Relaxed structures from a DFT study of randomly placed interstitial H atoms in Ti (P63/mmc); 12.0 per 100 lattice sites

They can include metastable forms, forms that only their symmetry keeps from distorting, and reference structures, such as a clean host or a free molecule. Many lattices were held, and may come from another functional. Learned potentials proposed many of the starting structures, and made any amorphous part.

A periodic cell (23 H and 192 Ti atoms), relaxed in PBEsol with the lattice free:
215
Lattice="11.7013 0.1287 9.2334 -5.9576 -10.0683 9.2281 5.74 -9.9481 -9.2339" pbc="T T T"
Ti 5.806 -11.566 -5.772
Ti 7.225 -9.064 -5.768
Ti 4.34 -9.099 -5.737
H 8.672 -9.912 -4.612
Ti 2.728 -13.31 -3.478
Ti 5.671 -13.298 -3.477
Ti 7.114 -10.832 -3.473
Ti 10.101 -10.753 -3.453
Ti 2.779 -8.334 -3.48
Ti 5.731 -8.246 -3.453
Ti 8.683 -8.219 -3.476
Ti 4.324 -5.811 -3.477
Ti 4.182 -10.888 -3.446
H 2.767 -14.991 -2.316
H 5.749 -9.954 -2.302
Ti 2.764 -16.673 -1.155
Ti 1.292 -14.166 -1.178
Ti 4.328 -14.084 -1.179
Ti 7.166 -14.074 -1.155
Ti 8.675 -11.532 -1.166
Ti 11.652 -11.519 -1.177
Ti 4.294 -9.104 -1.171
Ti 7.326 -9.055 -1.192
Ti 10.197 -9.01 -1.171
Ti 13.065 -8.998 -1.158
Ti 2.916 -6.629 -1.177
Ti 4.367 -4.096 -1.166
Ti 2.789 -11.622 -1.141
Ti 5.838 -11.607 -1.103
Ti 1.422 -9.139 -1.148
Ti 5.812 -6.57 -1.149
Ti 8.74 -6.556 -1.148
Ti 1.507 -4.112 -1.131
H 4.249 -12.459 0.01
H 10.112 -12.4 -0.018
H 14.528 -9.844 0.008
H -0.025 -4.994 0.005
Ti 4.152 -15.837 1.128
Ti 2.661 -13.4 1.135
Ti 8.509 -13.289 1.131
Ti 10.119 -10.718 1.137
Ti 12.967 -10.748 1.135
Ti 5.735 -8.312 1.111
Ti 8.672 -8.271 1.132
Ti 14.536 -8.163 1.149
Ti 4.28 -5.799 1.144
Ti 7.219 -5.8 1.137
Ti -0.211 -18.374 1.166
Ti 2.703 -18.333 1.178
Ti 1.243 -15.857 1.159
Ti 7.095 -15.796 1.155
Ti -0.17 -13.403 1.153
Ti 5.589 -13.382 1.203
Ti 11.517 -13.24 1.155
Ti 1.299 -10.836 1.164
Ti 4.217 -10.753 1.16
Ti 7.202 -10.715 1.155
Ti 15.997 -10.66 1.175
Ti -0.141 -8.375 1.153
Ti 2.826 -8.298 1.156
Ti 11.56 -8.215 1.167
Ti 1.421 -5.844 1.154
Ti 10.158 -5.729 1.151
Ti -0.013 -3.325 1.172
Ti 2.883 -3.312 1.162
Ti 5.724 -3.339 1.162
Ti 1.446 -0.828 1.152
H 11.526 -14.89 2.325
H 7.159 -12.431 2.309
H -1.468 -2.511 2.308
Ti -0.136 -16.662 3.45
Ti 5.674 -16.585 3.44
Ti -1.604 -14.178 3.445
Ti -0.109 -11.677 3.437
Ti 2.833 -11.675 3.416
Ti 1.415 -9.115 3.418
Ti 4.377 -9.082 3.447
Ti 10.189 -9.062 3.449
Ti 7.229 -9.043 3.427
Ti 13.134 -9.021 3.423
Ti 0.026 -6.617 3.441
Ti 5.807 -6.612 3.432
Ti 8.726 -6.543 3.413
Ti -1.473 -4.197 3.448
Ti 7.254 -4.114 3.448
Ti 5.844 -1.589 3.445
Ti 4.281 -19.097 3.464
Ti 2.774 -16.611 3.456
Ti 8.578 -16.588 3.497
Ti 1.305 -14.152 3.46
Ti 4.208 -14.18 3.464
Ti 7.206 -14.115 3.479
Ti 10.083 -14.01 3.474
Ti 13.063 -14.003 3.468
Ti 5.778 -11.551 3.455
Ti 8.749 -11.493 3.473
Ti 11.621 -11.501 3.47
Ti 14.519 -11.494 3.453
Ti -1.426 -9.169 3.459
Ti 2.887 -6.608 3.457
Ti 11.727 -6.496 3.461
Ti 14.597 -6.486 3.467
Ti 1.488 -4.127 3.476
Ti 4.371 -4.107 3.477
Ti 10.28 -4.018 3.474
Ti 2.964 -1.628 3.461
H 4.236 -12.469 4.61
H -3.025 -10.051 4.607
H 2.821 -9.984 4.599
H -1.541 -7.52 4.62
H 10.177 -7.372 4.602
H 8.748 -4.906 4.599
Ti 10.026 -15.753 5.747
Ti 8.539 -8.344 5.711
Ti 11.669 -8.245 5.744
Ti 7.083 -5.828 5.75
Ti 8.72 -3.198 5.743
Ti 7.281 -0.78 5.748
Ti 5.659 -18.289 5.759
Ti 8.547 -18.293 5.781
Ti 1.267 -15.852 5.781
Ti 4.183 -15.84 5.785
Ti 7.08 -15.78 5.78
Ti 12.885 -15.761 5.778
Ti -3.099 -13.395 5.757
Ti -0.183 -13.368 5.781
Ti 2.68 -13.362 5.765
Ti 5.673 -13.295 5.779
Ti 8.577 -13.271 5.759
Ti 11.507 -13.216 5.762
Ti -1.627 -10.948 5.796
Ti 1.246 -10.889 5.752
Ti 4.208 -10.811 5.796
Ti 7.075 -10.805 5.767
Ti 10.126 -10.765 5.783
Ti 13.028 -10.706 5.757
Ti -3.116 -8.401 5.752
Ti -0.066 -8.31 5.771
Ti 2.82 -8.297 5.768
Ti 5.665 -8.328 5.787
Ti -1.526 -5.872 5.77
Ti 1.368 -5.832 5.782
Ti 4.266 -5.82 5.758
Ti 10.226 -5.72 5.763
Ti 13.106 -5.674 5.772
Ti 2.858 -3.311 5.782
Ti 5.767 -3.281 5.778
Ti 11.67 -3.211 5.795
H -0.115 -10.004 6.924
H 8.653 -9.924 6.917
H 7.237 -7.423 6.945
H 10.2 -7.37 6.923
H 8.739 -4.9 6.915
Ti 8.629 -16.545 8.05
Ti 10.109 -19.037 8.096
Ti 5.706 -16.598 8.079
Ti 11.514 -16.544 8.077
Ti 1.329 -14.134 8.093
Ti 4.25 -14.109 8.058
Ti 7.165 -14.084 8.073
Ti 10.101 -14.071 8.063
Ti -3.034 -11.702 8.071
Ti -0.097 -11.684 8.102
Ti 2.83 -11.644 8.07
Ti 5.761 -11.586 8.106
Ti 8.632 -11.567 8.078
Ti 11.66 -11.514 8.101
Ti -4.429 -9.176 8.084
Ti -1.582 -9.139 8.077
Ti 1.47 -9.109 8.052
Ti 4.313 -9.109 8.113
Ti 7.235 -9.093 8.11
Ti 10.255 -9 8.083
Ti -0.029 -6.64 8.083
Ti 2.903 -6.612 8.093
Ti 5.748 -6.571 8.101
Ti 8.789 -6.526 8.111
Ti 11.738 -6.521 8.074
Ti 4.379 -4.159 8.08
Ti 7.318 -4.045 8.066
Ti 10.26 -3.976 8.086
Ti 8.797 -1.571 8.079
Ti 11.733 -1.499 8.087
H 10.089 -12.4 9.228
Ti 7.13 -15.794 10.391
Ti 10.02 -15.765 10.387
Ti 2.78 -13.354 10.383
Ti 5.651 -13.321 10.382
Ti 8.544 -13.295 10.366
Ti -1.623 -10.852 10.383
Ti 1.327 -10.798 10.355
Ti 4.242 -10.806 10.382
Ti 7.146 -10.803 10.406
Ti 10.063 -10.706 10.387
Ti -0.114 -8.374 10.352
Ti 2.788 -8.322 10.39
Ti 5.702 -8.311 10.387
Ti 8.648 -8.27 10.41
Ti 4.208 -5.834 10.429
Ti 7.225 -5.813 10.384
Ti 10.071 -5.805 10.391
Ti 8.641 -3.312 10.383
H 1.333 -12.492 11.525
Ti 7.195 -14.059 12.672
Ti 2.863 -11.574 12.662
Ti 5.731 -11.606 12.688
Ti 8.69 -11.575 12.68
Ti 1.389 -9.121 12.68
Ti 4.322 -9.101 12.71
Ti 7.18 -9.069 12.687
Ti 5.806 -6.645 12.697
Ti 8.714 -6.527 12.701
Ti 4.226 -10.833 15.009
Ti 7.12 -10.789 14.996
Ti 5.706 -8.301 15.023

A periodic cell (23 H and 192 Ti atoms), relaxed in PBEsol with the lattice free:
215
Lattice="-8.7944 10.0383 -4.6195 -2.9263 5.0155 13.8408 11.6811 10.0017 0.0054" pbc="T T T"
Ti -7.32 9.158 -3.461
Ti -2.954 11.632 -3.471
Ti -5.843 11.656 -3.458
Ti -1.456 14.217 -3.506
Ti -0.026 16.681 -3.464
Ti 2.893 16.687 -3.462
Ti 1.434 19.19 -3.465
Ti -4.411 14.224 -3.431
H -4.4 12.521 -2.318
Ti -1.469 5.849 -1.156
Ti -4.385 5.861 -1.179
Ti 1.444 5.884 -1.181
Ti -5.847 8.375 -1.16
Ti -2.955 8.366 -1.157
Ti -0.042 8.35 -1.159
Ti -4.399 10.79 -1.159
Ti -7.356 10.864 -1.182
Ti -1.45 10.851 -1.17
Ti 1.414 10.901 -1.153
Ti 7.328 10.886 -1.156
Ti -2.848 13.427 -1.178
Ti -0.046 13.374 -1.19
Ti 5.843 13.383 -1.166
Ti -5.979 13.463 -1.16
Ti -1.482 15.859 -1.16
Ti 1.431 15.884 -1.169
Ti 4.352 15.882 -1.159
Ti -0.037 18.385 -1.166
Ti 2.873 18.372 -1.169
Ti 2.886 8.328 -1.142
Ti 4.363 10.928 -1.146
Ti 2.907 13.377 -1.134
Ti 8.761 13.36 -1.148
H 1.454 2.5 0.001
H 2.91 10.01 0.003
H -4.399 12.518 -0.014
Ti -0.04 1.622 1.144
Ti 1.458 4.202 1.117
Ti 2.916 6.646 1.149
Ti -2.911 6.671 1.136
Ti 0 6.674 1.15
Ti 4.446 9.113 1.126
Ti 7.312 9.145 1.136
Ti -7.331 9.21 1.127
Ti 1.398 9.159 1.146
Ti -5.87 11.627 1.129
Ti -8.759 11.655 1.142
Ti -2.917 11.681 1.125
Ti -0.03 11.692 1.145
Ti 5.908 11.655 1.135
Ti -7.394 14.216 1.145
Ti -4.338 14.199 1.123
Ti 1.38 14.171 1.133
Ti 4.41 14.157 1.125
Ti 7.321 14.184 1.115
Ti -2.931 16.707 1.147
Ti -0.037 16.7 1.123
Ti 2.853 16.661 1.133
Ti 5.888 16.652 1.121
Ti 1.419 19.179 1.145
Ti -1.474 4.178 1.167
Ti 5.87 6.644 1.158
Ti -4.369 9.175 1.153
Ti -1.463 9.174 1.162
Ti 8.777 11.646 1.154
Ti 2.862 11.66 1.173
Ti -1.464 14.182 1.152
Ti -1.499 19.194 1.159
H -7.325 12.538 2.302
H 4.358 12.518 2.306
H -5.877 15.044 2.299
H 2.91 15.022 2.308
H 4.355 17.543 2.297
Ti 0.047 3.387 3.431
Ti -4.383 5.903 3.427
Ti 1.45 5.865 3.435
Ti 5.863 8.345 3.443
Ti -5.832 8.398 3.444
Ti 2.909 8.362 3.436
Ti 4.412 10.83 3.435
Ti 7.3 10.821 3.441
Ti -1.495 10.886 3.44
Ti 5.91 13.351 3.431
Ti 8.708 13.35 3.438
Ti -1.511 15.904 3.45
Ti 1.32 15.88 3.443
Ti -1.457 5.899 3.466
Ti 4.376 5.906 3.46
Ti -2.943 8.385 3.45
Ti -0.03 8.356 3.471
Ti 10.204 10.814 3.457
Ti -7.31 10.858 3.483
Ti -4.394 10.888 3.471
Ti 1.365 10.878 3.481
Ti -8.842 13.398 3.488
Ti -5.835 13.384 3.451
Ti -2.947 13.377 3.46
Ti -0.061 13.37 3.453
Ti 2.774 13.385 3.474
Ti -4.362 15.904 3.454
Ti 4.431 15.94 3.462
Ti -2.967 18.397 3.466
Ti -0.068 18.386 3.46
Ti 2.901 18.44 3.466
Ti 1.397 20.893 3.47
H -1.464 2.486 4.607
H -2.929 5.019 4.613
H 2.914 10.018 4.619
H 4.352 12.517 4.62
H 2.904 15.025 4.63
H 5.825 15.012 4.625
H 1.433 17.539 4.62
Ti 4.422 9.117 5.745
Ti -1.396 4.114 5.769
Ti 0.038 6.676 5.774
Ti 2.929 6.674 5.765
Ti -2.949 6.758 5.766
Ti -4.406 9.199 5.768
Ti -1.494 9.229 5.765
Ti 1.428 9.16 5.777
Ti 8.739 11.619 5.772
Ti -8.808 11.679 5.77
Ti -5.859 11.706 5.771
Ti -2.933 11.688 5.763
Ti -0.063 11.687 5.776
Ti 2.854 11.698 5.809
Ti 5.881 11.652 5.771
Ti 7.251 14.11 5.788
Ti -10.271 14.199 5.785
Ti -7.324 14.178 5.761
Ti -4.407 14.177 5.757
Ti -1.492 14.206 5.769
Ti 1.394 14.155 5.788
Ti -5.854 16.663 5.766
Ti -2.914 16.667 5.793
Ti -0.087 16.682 5.784
Ti 2.943 16.671 5.795
Ti 5.816 16.721 5.783
Ti -4.396 19.224 5.78
Ti -1.471 19.226 5.771
Ti 1.443 19.221 5.781
Ti 4.383 19.186 5.794
Ti -0.027 21.695 5.796
Ti 4.356 14.12 5.865
H -2.933 5.028 6.918
H -1.483 7.533 6.931
H -4.41 17.533 6.914
Ti -1.451 5.821 8.093
Ti 1.413 5.874 8.092
Ti -5.859 8.396 8.093
Ti -2.986 8.423 8.089
Ti -0.069 8.387 8.105
Ti 2.946 8.409 8.074
Ti 4.374 10.833 8.053
Ti -7.334 10.901 8.078
Ti -4.419 10.888 8.08
Ti -1.503 10.883 8.092
Ti 1.393 10.88 8.07
Ti 7.311 10.854 8.081
Ti 8.755 13.333 8.094
Ti -8.81 13.385 8.061
Ti -5.861 13.386 8.074
Ti -2.962 13.387 8.073
Ti -0.051 13.383 8.076
Ti 2.824 13.423 8.116
Ti 5.86 13.372 8.101
Ti -4.416 15.812 8.069
Ti -7.348 15.869 8.064
Ti -1.466 15.855 8.097
Ti 1.434 15.891 8.069
Ti 4.369 15.907 8.099
Ti 7.248 15.882 8.082
Ti -2.847 18.436 8.07
Ti -0.027 18.407 8.081
Ti 2.891 18.396 8.076
Ti -5.983 18.461 8.067
Ti -1.491 20.88 8.093
Ti 1.435 20.896 8.097
Ti -0.041 23.396 8.079
H 1.444 7.531 9.238
H 4.362 12.525 9.232
H -4.414 17.53 9.219
Ti -0.036 6.63 10.412
Ti -2.918 6.671 10.373
Ti -4.409 9.196 10.39
Ti -1.49 9.18 10.401
Ti 1.438 9.225 10.377
Ti 2.878 11.63 10.364
Ti -8.782 11.697 10.38
Ti -5.861 11.687 10.38
Ti -2.95 11.686 10.374
Ti -0.002 11.69 10.385
Ti 5.879 11.656 10.385
Ti -7.337 14.178 10.365
Ti -4.408 14.172 10.388
Ti -1.49 14.171 10.397
Ti 1.372 14.187 10.393
Ti 4.431 14.189 10.411
Ti 7.312 14.175 10.388
Ti -2.941 16.672 10.361
Ti -0.029 16.704 10.385
Ti 2.906 16.711 10.38
Ti 5.843 16.703 10.387
Ti -1.45 19.193 10.401
Ti 1.444 19.186 10.386
Ti 4.354 19.188 10.372
H 2.909 15.036 11.536
Ti -1.495 5.828 12.701
Ti -2.984 8.374 12.683
Ti 0.042 8.407 12.697
Ti 1.441 10.871 12.7
Ti 4.374 10.904 12.672
Ti 2.914 13.326 12.668
Ti 5.864 13.351 12.7
Ti 7.273 15.858 12.673

A periodic cell (23 H and 192 Ti atoms), relaxed in PBEsol with the lattice free:
215
Lattice="1.4216 -2.4984 13.8415 -13.262 -7.6625 0.0191 7.1896 -12.4498 -4.6144" pbc="T T T"
H -1.648 -17.552 -4.578
Ti -0.151 -13.395 -3.455
Ti 2.754 -13.315 -3.476
Ti 5.661 -13.328 -3.457
Ti 4.144 -10.892 -3.465
Ti -6.065 -18.52 -3.417
Ti -3.253 -18.439 -3.418
Ti -4.566 -15.932 -3.45
Ti -1.745 -15.931 -3.38
Ti 1.307 -15.841 -3.429
H -7.494 -17.613 -2.282
H -0.162 -15.04 -2.282
H -4.528 -12.587 -2.284
H -0.109 -10.025 -2.297
Ti 4.313 -9.101 -1.162
Ti 0.039 -6.615 -1.161
Ti 1.479 -4.125 -1.177
Ti -4.551 -19.266 -1.1
Ti -5.964 -16.705 -1.147
Ti -3.116 -16.741 -1.085
Ti -0.149 -16.741 -1.134
Ti -7.458 -14.274 -1.1
Ti -4.479 -14.272 -1.121
Ti -1.575 -14.174 -1.112
Ti 1.411 -14.125 -1.127
Ti 4.254 -14.108 -1.123
Ti -8.879 -11.765 -1.122
Ti -6.003 -11.727 -1.139
Ti -2.995 -11.693 -1.109
Ti -0.111 -11.688 -1.113
Ti 2.828 -11.67 -1.118
Ti 5.746 -11.632 -1.142
Ti -7.387 -9.302 -1.124
Ti -4.463 -9.244 -1.101
Ti -1.554 -9.21 -1.111
Ti 1.475 -9.12 -1.142
Ti -2.903 -6.664 -1.144
Ti 2.9 -6.63 -1.132
H -10.336 -7.641 0.015
H -5.926 -5.082 0.042
H -2.991 -5.039 0.035
Ti 1.229 -15.877 1.149
Ti 4.229 -10.822 1.137
Ti -6.093 -18.455 1.153
Ti -3.156 -18.436 1.202
Ti -7.542 -15.995 1.18
Ti -4.621 -15.949 1.194
Ti -1.666 -15.909 1.177
Ti -8.939 -13.48 1.177
Ti -6.027 -13.448 1.166
Ti -3.104 -13.431 1.178
Ti -0.182 -13.384 1.177
Ti 2.746 -13.364 1.187
Ti 5.674 -13.327 1.157
Ti -10.427 -11.031 1.189
Ti -7.471 -10.961 1.183
Ti -4.566 -10.952 1.174
Ti -1.631 -10.903 1.191
Ti 1.283 -10.879 1.153
Ti -11.863 -8.486 1.154
Ti -8.916 -8.516 1.202
Ti -6.019 -8.449 1.204
Ti -3.077 -8.427 1.184
Ti -0.192 -8.398 1.169
Ti 2.835 -8.365 1.158
Ti -7.42 -6.021 1.212
Ti -4.555 -5.971 1.214
Ti -1.548 -5.916 1.162
Ti 1.356 -5.82 1.153
Ti -3.051 -3.375 1.19
Ti -0.003 -3.371 1.173
H 1.384 -7.502 2.316
H -1.491 -2.528 2.314
Ti 2.755 -16.654 3.427
Ti 2.821 -11.637 3.446
Ti 5.751 -11.608 3.432
Ti 1.353 -9.204 3.449
Ti 2.933 -6.58 3.438
Ti -4.623 -19.226 3.468
Ti -1.579 -19.192 3.465
Ti -6.01 -16.786 3.469
Ti -3.066 -16.704 3.465
Ti -0.142 -16.681 3.466
Ti -7.39 -14.228 3.485
Ti -4.535 -14.221 3.463
Ti -1.595 -14.196 3.474
Ti 1.325 -14.179 3.468
Ti 4.225 -14.133 3.472
Ti 7.197 -14.089 3.451
Ti -8.875 -11.767 3.465
Ti -5.951 -11.752 3.475
Ti -3.042 -11.717 3.474
Ti -0.088 -11.692 3.483
Ti -10.339 -9.276 3.478
Ti -7.402 -9.249 3.506
Ti -4.478 -9.225 3.483
Ti -1.562 -9.197 3.486
Ti 4.322 -9.175 3.467
Ti -8.85 -6.755 3.491
Ti -5.919 -6.764 3.512
Ti -2.957 -6.705 3.474
Ti -0.065 -6.66 3.484
Ti -4.422 -4.233 3.492
Ti -1.484 -4.232 3.484
Ti 1.448 -4.147 3.489
Ti 0.051 -1.604 3.459
H -3.158 -20.078 4.615
H 5.688 -14.974 4.601
H 4.302 -7.469 4.606
Ti 4.115 -15.906 5.746
Ti 2.744 -8.368 5.744
Ti -4.708 -20.97 5.764
Ti -6.174 -18.497 5.801
Ti -3.135 -18.42 5.762
Ti -0.224 -18.389 5.766
Ti -7.518 -15.98 5.763
Ti -4.598 -15.915 5.759
Ti -1.668 -15.91 5.763
Ti 1.265 -15.87 5.784
Ti -6.014 -13.455 5.788
Ti -8.987 -13.439 5.781
Ti -3.128 -13.427 5.76
Ti -0.181 -13.394 5.784
Ti 2.712 -13.341 5.761
Ti 5.666 -13.292 5.765
Ti -10.364 -10.969 5.766
Ti -7.491 -10.983 5.767
Ti -4.55 -10.922 5.771
Ti -1.614 -10.904 5.755
Ti 1.32 -10.853 5.768
Ti 4.24 -10.869 5.76
Ti -11.853 -8.524 5.79
Ti -8.933 -8.455 5.775
Ti -5.98 -8.449 5.801
Ti -3.068 -8.411 5.778
Ti -0.128 -8.407 5.767
Ti -7.422 -5.943 5.781
Ti -4.49 -5.931 5.768
Ti -1.637 -5.926 5.784
Ti 1.388 -5.875 5.759
Ti -3.016 -3.384 5.76
Ti -0.091 -3.328 5.754
H -4.592 -17.589 6.935
H -0.085 -5.021 6.901
Ti 4.248 -14.135 8.031
Ti -2.965 -11.685 8.045
Ti 2.876 -6.653 8.048
Ti 1.513 -4.109 8.03
Ti -4.512 -19.265 8.1
Ti -1.598 -19.162 8.082
Ti -6.029 -16.707 8.083
Ti -3.065 -16.7 8.063
Ti -0.153 -16.716 8.08
Ti 2.798 -16.658 8.065
Ti -7.486 -14.288 8.067
Ti -4.501 -14.262 8.089
Ti -1.609 -14.184 8.061
Ti 1.396 -14.119 8.09
Ti 7.231 -14.109 8.062
Ti -8.893 -11.76 8.092
Ti -6.01 -11.721 8.055
Ti -0.091 -11.648 8.056
Ti 2.839 -11.645 8.062
Ti 5.727 -11.612 8.09
Ti -10.325 -9.325 8.089
Ti -7.405 -9.279 8.052
Ti -4.454 -9.23 8.078
Ti -1.509 -9.184 8.068
Ti 1.403 -9.15 8.079
Ti 4.334 -9.131 8.053
Ti -5.904 -6.72 8.064
Ti -3.002 -6.7 8.088
Ti -0.062 -6.697 8.059
Ti -1.523 -4.195 8.065
H -6.067 -20.111 9.24
H -0.182 -15.048 9.24
H -4.548 -12.594 9.214
Ti -6.049 -8.424 10.345
Ti -3.042 -8.392 10.347
Ti -6.109 -18.383 10.393
Ti -7.533 -15.982 10.401
Ti -4.668 -16 10.428
Ti -1.7 -15.927 10.38
Ti -8.975 -13.504 10.365
Ti -6.126 -13.478 10.353
Ti -3.111 -13.413 10.39
Ti -0.228 -13.387 10.379
Ti 2.787 -13.37 10.388
Ti -10.467 -11.055 10.418
Ti -7.536 -10.989 10.395
Ti -4.611 -10.993 10.369
Ti -1.676 -10.941 10.369
Ti 1.312 -10.868 10.372
Ti 4.208 -10.806 10.366
Ti -8.891 -8.464 10.363
Ti -0.101 -8.325 10.38
Ti 2.826 -8.338 10.354
Ti -4.522 -5.887 10.358
Ti -1.532 -5.897 10.386
Ti 1.344 -5.852 10.352
Ti -0.051 -3.38 10.361
H -3.057 -10.077 11.532
H -0.132 -10.059 11.526
H -4.494 -7.576 11.529
H -8.915 -10.134 11.56
H -5.954 -10.098 11.552
Ti -8.902 -11.87 12.719
Ti -10.377 -9.244 12.678
Ti -7.282 -9.208 12.709
Ti -4.402 -9.211 12.716
Ti -5.865 -6.645 12.712
Ti -2.887 -6.616 12.672
Ti 0.01 -6.619 12.728
Ti 1.406 -4.166 12.684
Ti -1.468 -4.142 12.67
